Relaxed structures from a DFT study of these cases:
- an O vacancy near the interface of amorphous Al2O3 on amorphous InGaZn4O7
- an O vacancy with added H near the interface of amorphous Al2O3 on amorphous InGaZn4O7

They can include metastable forms and reference structures, such as a clean host or a free molecule. Learned potentials proposed many of the starting structures, and made any amorphous part.

A periodic cell (Al52Ga11HIn11O154Zn44, charge +1), relaxed in HSE06:
273
Lattice="11 0 0 0 11 0 0 0 25.5228" pbc="T T T"
Al 3.629 1.344 0.027
Zn 3.585 4.377 0.036
Zn 0.565 1.34 0.162
O 5.525 3.873 0.156
O 8.574 7.768 0.174
Al 10.699 4.593 0.316
Zn 2.295 6.933 0.287
Zn 10.538 7.909 0.411
Zn 5.101 8.641 0.359
Ga 6.655 0.501 0.493
In 7.587 5.838 0.649
O 7.012 9.733 0.569
O 3.208 8.823 0.754
Zn 8.63 2.307 1.395
O 3.01 5.611 1.418
O 6.023 7.209 1.418
O 3.974 1.86 1.687
O 10.443 1.561 1.812
O 7.779 3.99 2.043
O 6.886 1.359 2.103
O 10.878 4.485 2.098
O 0.855 7.61 2.095
In 7.749 8.46 2.108
In 5.739 3.193 2.246
Zn 4.473 6.527 2.366
Zn 1.364 5.718 2.54
O 8.668 6.599 2.559
Zn 2.362 8.885 2.571
Zn 10.686 10.908 2.775
Ga 3.068 0.961 3.029
O 9.53 9.363 2.972
O 1.68 10.683 3.032
Zn 0.339 2.807 3.138
O 4.885 4.87 3.289
Zn 10.481 7.686 3.52
In 8.936 4.826 3.624
O 3.794 7.917 3.609
O 6.959 9.583 3.645
O 2.182 2.436 3.79
O 4.4 0.016 3.854
Zn 6.323 0.643 3.855
O 5.563 2.532 4.354
O 1.954 5.468 4.429
Zn 5.269 8.967 4.416
In 3.44 3.868 4.589
Ga 8.642 9.994 4.615
O 10.215 3.422 4.663
O 10.28 0.159 4.791
Zn 5.774 5.705 4.815
O 0.936 8.404 4.863
O 9.947 6.338 5.032
Zn 2.611 7.311 5.062
Zn 1.081 10.358 5.051
O 7.585 5.002 5.279
O 7.662 0.394 5.395
O 6.361 7.357 5.546
Zn 4.25 0.471 5.735
In 0.377 4.845 5.717
O 8.919 8.646 5.849
Ga 8.139 6.853 5.909
Zn 9.397 1.493 5.971
O 4.627 4.634 6.057
O 2.389 0.186 6.224
In 6.447 3.21 6.167
O 5.054 9.721 6.207
In 10.774 7.978 6.576
O 1.756 3.554 6.662
O 3.236 7.699 6.849
Zn 6.605 10.754 6.935
O 5.363 1.437 7.042
Zn 1.465 1.631 6.999
O 8.186 2.465 7.15
Zn 5.291 8.061 7.158
O 0.534 6.164 7.409
Zn 2.784 9.574 7.463
O 10.676 1.434 7.637
O 8.68 6.864 7.75
O 0.788 9.346 7.678
Zn 4.644 5.084 7.939
O 6.224 4.033 8.174
Zn 2.263 6.817 8.24
Ga 1.907 3.797 8.498
O 5.56 6.724 8.521
O 6.746 9.621 8.5
Zn 4.204 1.189 8.587
Zn 9.672 2.848 8.571
Zn 0.044 10.802 8.68
Zn 6.968 2.357 8.781
Zn 7.283 5.611 8.807
O 2.522 2.106 8.918
Zn 10.204 5.73 8.927
O 3.849 10.284 8.98
O 3.069 5.091 9.078
In 8.364 8.506 9.117
O 0.355 4.02 9.416
O 8.755 4.471 9.368
O 9.476 10.14 9.724
O 5.651 1.453 9.948
O 2.412 7.652 9.925
O 8.5 2.059 10.1
Zn 5.674 10.314 10.106
Zn 5.584 7.5 10.237
O 10.414 7.136 10.253
O 1.165 10.944 10.303
O 7.499 7.114 10.418
In 2.824 9.578 10.722
Ga 8.522 0.383 10.834
In 2.135 1.663 11.003
Ga 8.374 3.709 11.124
Zn 3.212 5 11.076
Ga 1.044 7.263 11.06
O 4.735 8.749 11.312
Ga 5.402 2.52 11.412
O 6.553 3.992 11.396
Zn 0.33 4.384 11.379
Zn 10.75 9.983 11.435
O 7.117 10.42 11.401
O 3.69 3.21 11.496
Zn 8.95 6.973 11.741
O 3.513 0.295 11.806
O 9.561 4.964 11.861
O 1.682 5.757 12.034
O 1.174 8.8 12.045
O 0.713 2.659 12.145
O 9.742 0.44 12.188
H 5.043 6.137 12.28
O 9.396 8.668 12.653
O 8.44 2.669 12.888
Zn 6.45 5.344 12.861
Zn 4.803 7.804 13.043
Zn 7.751 9.621 13.044
O 5.621 1.667 13.136
Ga 10.169 1.988 13.132
Al 4.127 0.533 13.415
O 7.999 6.264 13.635
Zn 0.007 8.581 13.709
Zn 9.662 5.291 13.817
O 3.042 7.519 13.867
Ga 7.115 2.435 14.134
Zn 4.307 3.244 14.127
Al 2.011 6.073 14.068
O 6.361 8.349 14.129
Zn 1.554 2.698 14.159
O 2.731 4.435 14.231
O 0.229 6.674 14.227
O 3.171 1.659 14.252
O 4.241 9.989 14.341
O 0.193 1.241 14.404
O 10.532 3.731 14.398
O 6.184 4.081 14.365
O 7.21 10.669 14.621
O 1.252 9.626 14.828
Al 2.869 8.917 14.94
Al 7.583 7.338 15.008
Al 5.797 9.788 15.282
Al 0.379 0.002 15.551
O 7.809 1.904 15.773
O 9.079 7.822 15.849
Al 8.14 0.196 15.992
O 4.34 5.689 16.015
O 1.81 6.011 15.982
O 9.721 10.423 15.954
Al 10.762 3.779 16.119
Al 5.897 4.787 16.085
Al 0.174 6.725 16.059
O 4.587 3.24 16.173
Al 2.954 4.444 16.159
O 6.802 6.391 16.237
O 1.496 3.259 16.261
O 5.334 0.164 16.572
O 10.104 5.421 16.586
O 3.192 8.411 16.582
O 6.41 8.916 16.707
O 0.919 0.544 17.048
O 7.401 4.168 16.99
Al 9.746 8.976 16.979
Al 4.845 1.784 17.136
O 0.345 8.201 17.069
O 9.851 2.882 17.254
Al 3.525 6.492 17.422
Al 1.622 2.001 17.538
Al 7.967 2.542 17.539
Al 8.564 5.362 17.56
O 7.75 0.037 17.733
Al 6.431 7.466 17.805
Al 1.936 8.657 17.829
O 3.065 4.736 17.936
O 3.288 1.536 17.951
Al 6.102 10.257 17.993
O 6.174 2.349 18.214
O 5.036 6.557 18.439
O 7.793 6.604 18.566
O 2.43 7.203 18.625
O 9.487 9.441 18.671
O 2.226 10.04 18.836
O 1.097 2.946 18.926
O 8.794 1.913 19.102
Al 10.205 3.08 19.112
O 9.181 4.584 19.108
O 5.982 8.824 19.076
Al 8.953 0.152 19.248
O 5.101 0.142 19.329
Al 3.339 0.339 19.255
Al 2.515 4.188 19.491
Al 5.749 3.108 19.729
O 3.951 3.116 20.107
O 6.461 4.701 20.058
O 1.146 5.296 20.07
Al 5.199 5.938 20.086
O 0.736 8.416 20.144
Al 10.01 8.514 20.066
Al 8.188 5.634 20.157
O 10.681 0.259 20.259
Al 2.034 6.962 20.331
Al 1.187 10.149 20.419
O 9.335 7.008 20.466
O 3.579 5.584 20.638
Al 5.049 8.648 20.571
O 7.762 10.812 20.555
O 2.453 0.423 20.786
Al 6.115 0.354 20.872
O 10.544 3.032 20.947
O 3.32 8.338 20.971
O 5.911 2.078 21.152
O 5.863 7.165 21.192
Al 0.579 4.367 21.422
O 9.527 9.196 21.645
Al 10.756 1.429 21.668
O 5.303 9.992 21.658
Al 4.264 2.639 21.848
O 2.195 3.768 22.045
O 8.377 5.557 22.023
O 1.843 6.64 22.133
Al 9.031 7.305 22.188
Al 8.414 10.494 22.224
O 0.954 10.082 22.353
O 9.244 1.133 22.52
Al 3.292 5.341 22.506
Al 2.358 0.324 22.574
Al 2.984 8.075 22.735
O 3.965 1.154 22.77
O 4.72 4.087 22.819
O 1.077 1.619 22.933
O 6.844 0.332 22.981
O 10.793 4.827 22.956
O 7.64 7.935 23.013
Al 5.982 7.223 23.083
O 4.217 6.835 23.161
Al 8.963 4.592 23.334
O 10.439 7.501 23.269
O 7.567 3.388 23.396
Al 10.621 9.317 23.361
Al 5.074 10.569 23.379
Al 7.906 1.667 23.537
O 3.263 9.853 23.478
Al 0.817 6.364 23.635
Al 1.654 3.269 23.764
O 8.969 9.954 23.889
Al 6.052 4.22 23.997
O 2.293 5.1 24.088
O 5.764 8.875 24.082
O 6.537 5.883 24.218
O 1.935 7.881 24.196
Al 7.711 8.894 24.549
O 3.012 2.732 24.762
Al 2.124 9.573 24.991
O 5.058 0.411 25.076
O 0.394 3.168 25.08
O 9.086 4.756 25.113
O 0.304 9.549 25.073
O 8.02 1.478 25.261
O 0.363 6.159 25.41
O 2.187 0.315 25.514

A periodic cell (Al52Ga11HIn11O154Zn44, charge +2, net moment 1 μB), relaxed in HSE06:
273
Lattice="11 0 0 0 11 0 0 0 25.5228" pbc="T T T"
O 2.184 0.307 0
Al 3.624 1.337 0.021
Zn 3.575 4.381 0.026
Zn 0.567 1.34 0.158
O 5.521 3.886 0.159
O 8.569 7.761 0.186
Al 10.702 4.593 0.344
Zn 2.298 6.933 0.309
Zn 10.537 7.902 0.396
Zn 5.107 8.634 0.367
Ga 6.665 0.501 0.467
In 7.579 5.842 0.642
O 7.013 9.732 0.581
O 3.215 8.819 0.763
Zn 8.625 2.323 1.382
O 3.02 5.601 1.435
O 6.033 7.203 1.448
O 3.964 1.859 1.683
O 10.441 1.58 1.819
O 6.88 1.371 2.078
O 7.763 4.005 2.054
O 10.87 4.492 2.142
O 0.875 7.603 2.116
In 7.758 8.469 2.115
In 5.709 3.194 2.214
Zn 4.479 6.51 2.385
Zn 1.386 5.717 2.564
O 8.706 6.632 2.601
Zn 2.374 8.891 2.573
Zn 10.7 10.916 2.752
Ga 3.068 0.967 3.031
O 9.533 9.39 2.971
O 1.68 10.687 3.036
Zn 0.348 2.796 3.156
O 4.874 4.862 3.353
Zn 10.471 7.694 3.505
In 8.957 4.831 3.613
O 3.8 7.908 3.62
O 6.97 9.59 3.67
Zn 6.298 0.568 3.763
O 2.188 2.435 3.82
O 4.379 10.974 3.844
O 5.47 2.458 4.283
Zn 5.27 8.946 4.417
O 1.98 5.464 4.469
Ga 8.674 10.049 4.61
O 10.212 3.399 4.711
In 3.448 3.855 4.66
O 10.298 0.193 4.785
Zn 5.805 5.692 4.833
O 0.929 8.41 4.873
Zn 1.091 10.372 5.044
O 9.932 6.337 5.065
Zn 2.606 7.337 5.069
O 7.59 4.943 5.267
O 7.681 0.489 5.357
O 6.376 7.333 5.58
Zn 4.269 0.469 5.727
In 0.382 4.857 5.734
O 8.92 8.688 5.841
Zn 9.44 1.61 5.913
Ga 8.164 6.884 5.902
In 6.504 3.079 5.957
O 4.798 4.475 6.143
O 2.409 0.205 6.227
O 5.101 9.744 6.19
In 10.766 8.005 6.584
O 1.807 3.577 6.651
O 3.269 7.708 6.853
Zn 6.66 10.756 6.88
Zn 1.472 1.651 6.991
O 5.415 1.47 7.062
O 8.12 2.563 7.147
Zn 5.334 8.127 7.21
O 0.54 6.187 7.412
Zn 2.765 9.577 7.46
O 10.654 1.496 7.599
O 0.778 9.396 7.659
O 8.702 6.919 7.752
Zn 4.658 5.148 7.923
Zn 2.268 6.828 8.233
Ga 1.936 3.807 8.503
O 5.611 6.738 8.525
O 6.757 9.635 8.452
Zn 4.199 1.173 8.588
Zn 9.686 2.888 8.583
Zn 6.938 2.223 8.692
Zn 0.037 10.851 8.663
O 6.069 4.045 8.77
Zn 7.37 5.753 8.841
O 2.524 2.102 8.898
Zn 10.245 5.745 8.943
O 3.858 10.273 8.957
O 3.079 5.117 9.059
In 8.358 8.555 9.152
O 8.754 4.501 9.344
O 0.368 4.022 9.406
H 6.01 4.128 9.742
O 9.488 10.179 9.711
O 2.395 7.689 9.901
O 5.655 1.395 9.954
O 8.485 2.065 10.061
Zn 5.685 10.252 10.082
O 10.427 7.137 10.277
O 1.162 10.973 10.287
O 7.51 7.135 10.439
Zn 5.532 7.303 10.367
In 2.814 9.601 10.698
Ga 8.524 0.401 10.834
In 2.131 1.684 11.005
Ga 8.377 3.691 11.102
Zn 3.313 5.055 11.089
Ga 1.066 7.274 11.072
O 4.735 8.738 11.282
Ga 5.37 2.431 11.436
O 6.52 3.963 11.382
Zn 0.354 4.399 11.383
Zn 10.762 10.013 11.443
O 7.143 10.382 11.371
O 3.691 3.199 11.457
O 3.516 0.299 11.805
O 9.555 4.943 11.85
Zn 8.976 6.986 11.754
O 1.704 5.761 12.025
O 1.192 8.823 12.041
O 9.741 0.468 12.183
O 0.71 2.671 12.151
O 9.418 8.691 12.644
O 8.409 2.661 12.868
Zn 6.555 5.274 12.867
Zn 7.778 9.639 13.049
O 5.62 1.63 13.149
Ga 10.161 2.013 13.148
Zn 4.772 8.014 13.075
Al 4.114 0.515 13.426
O 8.019 6.279 13.627
Zn 0.021 8.588 13.709
Zn 9.689 5.296 13.811
O 3.057 7.514 13.868
Ga 7.113 2.408 14.147
Al 2.018 6.065 14.056
O 6.385 8.361 14.125
Zn 1.557 2.679 14.168
Zn 4.303 3.237 14.154
O 2.728 4.421 14.225
O 0.227 6.669 14.204
O 3.175 1.645 14.268
O 4.252 9.954 14.33
O 0.198 1.222 14.389
O 10.495 3.701 14.396
O 6.181 4.069 14.36
O 7.22 10.684 14.62
O 1.26 9.619 14.836
Al 7.59 7.341 15.018
Al 2.862 8.895 14.969
Al 5.816 9.8 15.3
Al 0.38 10.997 15.554
O 7.817 1.903 15.779
O 9.102 7.808 15.843
Al 8.153 0.196 16.002
O 4.331 5.684 16.016
O 1.796 6.005 15.959
Al 0.161 6.724 16.048
O 9.725 10.411 15.954
Al 10.752 3.765 16.119
Al 5.892 4.785 16.098
O 4.599 3.235 16.179
Al 2.936 4.454 16.16
O 6.79 6.391 16.225
O 1.488 3.253 16.253
O 5.337 0.156 16.571
O 10.102 5.409 16.571
O 3.2 8.398 16.602
O 6.446 8.915 16.707
O 0.918 0.545 17.048
O 7.401 4.166 16.993
Al 9.753 8.968 16.986
Al 4.849 1.781 17.147
O 0.351 8.192 17.071
O 9.847 2.875 17.262
Al 3.54 6.485 17.44
Al 1.625 1.999 17.54
Al 7.966 2.539 17.555
Al 8.578 5.346 17.57
O 7.754 0.044 17.739
Al 6.44 7.459 17.808
O 3.056 4.733 17.933
Al 1.934 8.644 17.851
O 3.29 1.531 17.951
Al 6.111 10.255 18.004
O 6.177 2.347 18.223
O 5.053 6.535 18.441
O 7.806 6.598 18.559
O 2.441 7.191 18.637
O 9.486 9.437 18.674
O 2.229 10.038 18.84
O 1.1 2.944 18.925
O 8.795 1.911 19.117
Al 10.211 3.073 19.122
O 9.191 4.579 19.115
O 5.972 8.815 19.07
O 5.106 0.141 19.33
Al 8.959 0.151 19.26
Al 3.341 0.338 19.261
Al 2.516 4.183 19.493
Al 5.754 3.105 19.742
O 3.954 3.115 20.107
O 6.472 4.697 20.069
O 1.15 5.29 20.079
Al 5.207 5.931 20.096
O 0.739 8.411 20.138
Al 10.011 8.511 20.071
Al 8.195 5.628 20.165
O 10.682 0.252 20.263
Al 2.038 6.954 20.342
Al 1.191 10.144 20.424
O 9.331 7.008 20.472
O 3.584 5.582 20.643
Al 5.046 8.645 20.575
O 7.762 10.801 20.56
O 2.452 0.423 20.792
Al 6.117 0.352 20.879
O 10.552 3.026 20.954
O 3.319 8.335 20.978
O 5.907 2.074 21.163
O 5.867 7.165 21.195
Al 0.586 4.359 21.432
Al 10.758 1.423 21.674
O 9.535 9.19 21.656
O 5.302 9.989 21.661
Al 4.253 2.637 21.853
O 8.393 5.55 22.034
O 2.204 3.759 22.054
O 1.844 6.636 22.142
Al 9.037 7.299 22.197
Al 8.415 10.485 22.23
O 0.957 10.076 22.359
O 9.244 1.125 22.519
Al 3.296 5.339 22.51
Al 2.356 0.321 22.58
Al 2.985 8.071 22.744
O 3.962 1.151 22.778
O 4.722 4.085 22.823
O 1.072 1.615 22.948
O 6.844 0.326 22.988
O 10.807 4.81 22.974
O 7.643 7.931 23.017
Al 5.983 7.223 23.084
O 4.221 6.833 23.166
Al 8.976 4.585 23.347
O 10.442 7.493 23.285
O 7.571 3.39 23.404
Al 10.623 9.312 23.365
Al 5.072 10.566 23.381
Al 7.907 1.667 23.528
O 3.264 9.848 23.486
Al 0.826 6.357 23.65
Al 1.648 3.27 23.772
O 8.971 9.948 23.898
Al 6.055 4.222 23.993
O 2.296 5.099 24.095
O 5.769 8.871 24.092
O 6.538 5.884 24.223
O 1.941 7.872 24.21
Al 7.71 8.889 24.552
O 3.011 2.729 24.764
Al 2.127 9.566 24.997
O 5.058 0.409 25.077
O 0.403 3.174 25.107
O 9.09 4.75 25.134
O 0.306 9.542 25.081
O 8.033 1.48 25.253
O 0.37 6.154 25.432
